Relaxed surfaces of ScCoAl (Cmcm)

Miller indices refer to the conventional cell with roughly a = 5.0 Å, b = 8.9 Å, c = 8.2 Å. A slab's termination, or an adsorbate's site, needn't be the most stable one. Unless it was free, the lattice is the bulk crystal's, which may come from another functional.

A (113) slab (40 Al, 40 Co and 40 Sc atoms), relaxed in r2SCAN:
120
Lattice="10.1823 0 0 2.63 15.5898 0 0 0 26.6349" pbc="T T F"
Al 2.746 13.356 7.506
Co 10.056 9.821 8.132
Co 5.051 9.883 8.152
Sc 2.548 5.804 8.322
Sc 7.633 5.805 8.319
Al 3.95 3.315 8.419
Al 9.038 3.314 8.418
Al 5.097 7.442 8.534
Al 10.18 7.422 8.548
Sc 10.15 0.42 8.59
Sc 5.058 0.468 8.712
Al 6.568 11.718 8.716
Sc 10.222 14.094 8.668
Sc 5.144 14.17 8.708
Co 1.343 3.414 8.767
Co 6.431 3.405 8.775
Al 11.555 11.623 8.778
Sc 2.665 8.986 8.971
Sc 7.723 8.989 8.967
Co 3.987 11.741 8.996
Co 9.044 11.661 9.066
Co 5.098 5.139 9.609
Co 10.189 5.132 9.605
Al 7.666 1.424 9.7
Al 2.567 1.454 9.713
Co 7.679 13.554 9.943
Co 2.575 13.54 10.077
Sc 5.168 9.625 10.632
Sc 10.252 9.614 10.634
Al 1.387 6.981 10.76
Co 3.855 6.996 10.787
Al 6.473 6.978 10.757
Co 8.942 6.991 10.791
Sc 2.557 4.232 10.906
Sc 7.657 4.237 10.898
Sc 5.172 2.444 11
Sc 10.249 2.426 10.98
Al 2.631 11.139 11.026
Al 7.7 11.133 11.053
Al 3.873 15.308 11.132
Co 6.481 15.305 11.066
Al 8.966 15.287 11.14
Co 11.559 15.303 11.1
Sc 5.204 12.683 11.314
Sc 10.307 12.663 11.336
Co 7.789 8.745 11.909
Co 2.684 8.76 11.928
Al 5.154 5.21 12.175
Al 10.234 5.213 12.156
Co 2.507 1.64 12.322
Co 7.621 1.623 12.323
Sc 2.635 13.315 13.032
Sc 7.721 13.314 13.019
Sc 5.151 7.963 13.243
Sc 10.236 7.957 13.245
Al 3.991 10.687 13.18
Al 9.083 10.689 13.178
Co 11.557 10.717 13.199
Co 6.45 10.753 13.212
Al 10.285 14.842 13.324
Al 5.213 14.863 13.311
Co 1.311 3.398 13.436
Co 6.418 3.362 13.422
Sc 2.632 6.158 13.389
Sc 7.718 6.152 13.392
Al 3.785 3.426 13.457
Al 8.878 3.428 13.455
Sc 5.148 0.801 13.616
Sc 10.234 0.8 13.603
Co 5.248 12.492 14.312
Co 10.361 12.475 14.313
Al 2.635 8.903 14.479
Al 7.714 8.906 14.46
Co 5.08 5.37 14.726
Co 10.185 5.356 14.707
Sc 7.664 1.432 15.321
Sc 2.561 1.452 15.299
Co 3.939 14.403 15.535
Al 6.532 14.418 15.495
Al 11.626 14.397 15.503
Al 5.169 2.982 15.581
Al 10.238 2.976 15.609
Sc 7.696 11.671 15.635
Co 9.018 14.401 15.569
Sc 5.212 9.879 15.737
Sc 10.312 9.884 15.729
Sc 2.62 11.689 15.655
Co 3.927 7.124 15.844
Co 9.014 7.12 15.848
Al 1.299 7.135 15.875
Al 6.396 7.137 15.878
Sc 2.617 4.502 16.001
Sc 7.7 4.49 16.003
Co 0.111 0.576 16.558
Co 5.19 0.561 16.691
Al 5.203 12.691 16.935
Al 10.301 12.662 16.922
Co 2.679 8.984 17.03
Co 7.771 8.976 17.026
Co 8.881 2.375 17.639
Co 3.825 2.454 17.569
Sc 5.145 5.126 17.668
Sc 10.204 5.129 17.664
Al 6.301 2.398 17.919
Al 1.313 2.492 17.857
Co 6.437 10.711 17.86
Co 11.526 10.702 17.868
Sc 7.81 13.647 17.923
Sc 10.354 15.535 17.927
Sc 2.646 0.021 17.967
Sc 2.719 13.695 18.045
Al 2.688 6.694 18.087
Al 7.772 6.673 18.101
Al 3.83 10.801 18.217
Al 8.919 10.801 18.216
Sc 5.235 8.311 18.316
Sc 10.32 8.312 18.312
Co 7.818 4.232 18.483
Co 2.812 4.295 18.503
Al 10.122 0.759 19.129
